Computed properties of Sr2CaIn3Bi6 (C2/m)

Sr2CaIn3Bi6 was derived from SrInBi2 (P4/mmm; itself a constructed crystal) by replacing 33.3% of the Sr by Ca in an ordered pattern.

Method
Structure relaxed by PBEsol in a DFT program. Relaxed separately: the hybrid HSE06 and the machine-learned potential PET-MAD-S 1.6.

Computing times, on virtual CPUs of a shared AMD EPYC server
Method | k-points | One run
PBEsol | 7×7×5 | 1.9 min on 2 CPUs
r2SCAN | 7×7×5 | 91 s on 2 CPUs
HSE06 | 7×7×5 | 76 s on 16 CPUs
PET-MAD-S 1.6 | n/a | under 1 s on 1 CPU
One run is the wall time to compute the 12-atom cell from scratch, at fixed geometry with those k-points, plus any analysis of its bands, orbitals and charges, which differs between methods.

HSE06 tends to make a metal's bands too wide and its moments too large, so a GGA is often nearer to measurement. The density of states is a broadened average over interpolated bands, and can be 20% or more from the value at the Fermi level itself. The k-mesh alone changes the proportions of a cell here by 1.1%, so axial ratios and single lattice constants are uncertain by about that much.

Properties
Property | PBEsol | HSE06 | PET-MAD-S 1.6
Formation energy (eV/atom) | −0.468 | −0.452 | −0.491
Volume per atom (Å³) | 29.44 | 30.66 | 30.85
Bulk modulus (GPa) | n/a | n/a | 38
Density of states within 0.4 eV of E_F (states/eV per atom) | 0.45 | 0.39 | n/a
Shear modulus (GPa) | n/a | n/a | 12

It has no band gap in PBEsol, and the states at the Fermi level are mainly Bi p. It has none in HSE06 either.

Stability
At 0 K, PBEsol finds no imaginary vibration at the zone centre, though PET-MAD-S 1.6 finds a vibration that is very soft or unstable.

Structure
data_Sr2CaIn3Bi6
_symmetry_space_group_name_H-M 'C2/m'
_symmetry_Int_Tables_number 12
_cell_length_a 11.88
_cell_length_b 7.045
_cell_length_c 8.447
_cell_angle_alpha 90
_cell_angle_beta 91.86
_cell_angle_gamma 90
loop_
_atom_site_label
_atom_site_fract_x
_atom_site_fract_y
_atom_site_fract_z
Ca1 0 0 0
Sr1 0.3333 0 0.3382
In1 0.1641 0 0.6696
In2 0 0.5 0
Bi1 0.25 0.25 0
Bi2 0.0819 0.2462 0.3263